Relaxed surfaces of Ag4MoNb5O15F5 (P1)

Miller indices refer to the conventional cell with roughly a = 12.4 Å, b = 5.5 Å, c = 5.5 Å, alpha = 90.0°, beta = 102.8°, gamma = 90.0°. A slab's termination, or an adsorbate's site, needn't be the most stable one. Unless it was free, the lattice is the bulk crystal's, which may come from another functional.

A (100) slab (4 Ag, 5 F, 1 Mo, 5 Nb and 15 O atoms), relaxed in r2SCAN+rVV10 with the first 14 atoms held:
30
Lattice="5.4957 0 0 -0.0361 5.4938 0 0 0 26.7604" pbc="T T F"
Ag 3.974 2.681 11.341
Ag 1.364 5.487 11.346
O 1.29 2.499 11.548
F 4.109 5.363 11.465
O 2.372 4.311 13.247
O 3.045 1.616 13.369
Mo 1.267 2.868 13.387
O 5.173 3.734 13.363
O 0.286 0.984 13.493
Nb 4.129 0.119 13.562
O 1.384 2.688 15.221
O 3.922 5.318 15.363
Ag 3.958 2.727 15.492
Ag 1.354 5.479 15.491
F 4.017 5.277 7.399
F 1.333 2.616 7.576
Nb 4.052 5.449 9.228
Nb 1.271 2.71 9.426
O 0.138 0.978 9.499
O 2.886 1.338 9.523
O 5.218 3.755 9.593
O 2.524 4.112 9.636
O 0.116 1.046 17.19
O 5.209 3.79 17.222
O 2.846 1.407 17.326
O 2.481 4.151 17.35
Nb 4.063 0.01 17.524
Nb 1.244 2.749 17.478
F 1.186 2.577 19.313
F 4.129 5.35 19.361

A (100) slab (8 Ag, 10 F, 2 Mo, 10 Nb and 30 O atoms), relaxed in r2SCAN+rVV10 with the first 36 atoms held:
60
Lattice="5.4957 0 0 -0.0361 5.4938 0 0 0 38.9394" pbc="T T F"
O 2.372 4.311 13.247
O 3.045 1.616 13.369
Mo 1.267 2.868 13.387
O 5.173 3.734 13.363
O 0.286 0.984 13.493
Nb 4.129 0.119 13.562
O 1.384 2.688 15.221
O 3.922 5.318 15.363
Ag 3.958 2.727 15.492
Ag 1.354 5.479 15.491
O 0.078 1.083 17.184
O 5.245 3.828 17.219
O 2.803 1.366 17.294
O 2.526 4.107 17.311
Nb 4.056 0.014 17.513
Nb 1.251 2.754 17.463
F 1.237 2.578 19.317
F 4.066 5.344 19.37
F 1.271 5.331 19.569
F 4.013 2.616 19.743
Nb 1.292 0.005 21.411
Nb 3.976 2.757 21.604
O 2.796 1.065 21.716
O 0.046 1.337 21.725
O 2.466 3.841 21.789
O 5.271 4.112 21.817
Ag 4.099 0.038 23.525
Ag 1.177 2.725 23.52
F 1.312 5.407 23.644
O 3.989 2.543 23.727
O 5.071 4.355 25.426
O 0.248 1.66 25.548
O 2.377 3.779 25.542
Mo 3.966 2.912 25.566
Nb 1.332 0.163 25.741
O 2.985 1.028 25.672
F 4.014 5.278 7.398
F 1.331 2.624 7.574
Nb 4.052 5.453 9.226
Nb 1.269 2.714 9.424
O 0.139 0.981 9.493
O 2.886 1.343 9.522
O 5.215 3.757 9.596
O 2.522 4.117 9.639
Ag 1.404 0.004 11.353
Ag 3.963 2.688 11.351
O 1.286 2.494 11.545
F 4.117 5.373 11.458
O 4.092 2.734 27.397
O 1.114 5.362 27.54
Ag 4.101 0.026 27.665
Ag 1.148 2.769 27.666
O 2.816 1.088 29.36
O 2.411 3.831 29.392
O 0.049 1.449 29.506
O 5.179 4.193 29.532
Nb 1.267 0.052 29.7
Nb 3.941 2.791 29.654
F 3.878 2.618 31.489
F 1.339 5.392 31.537
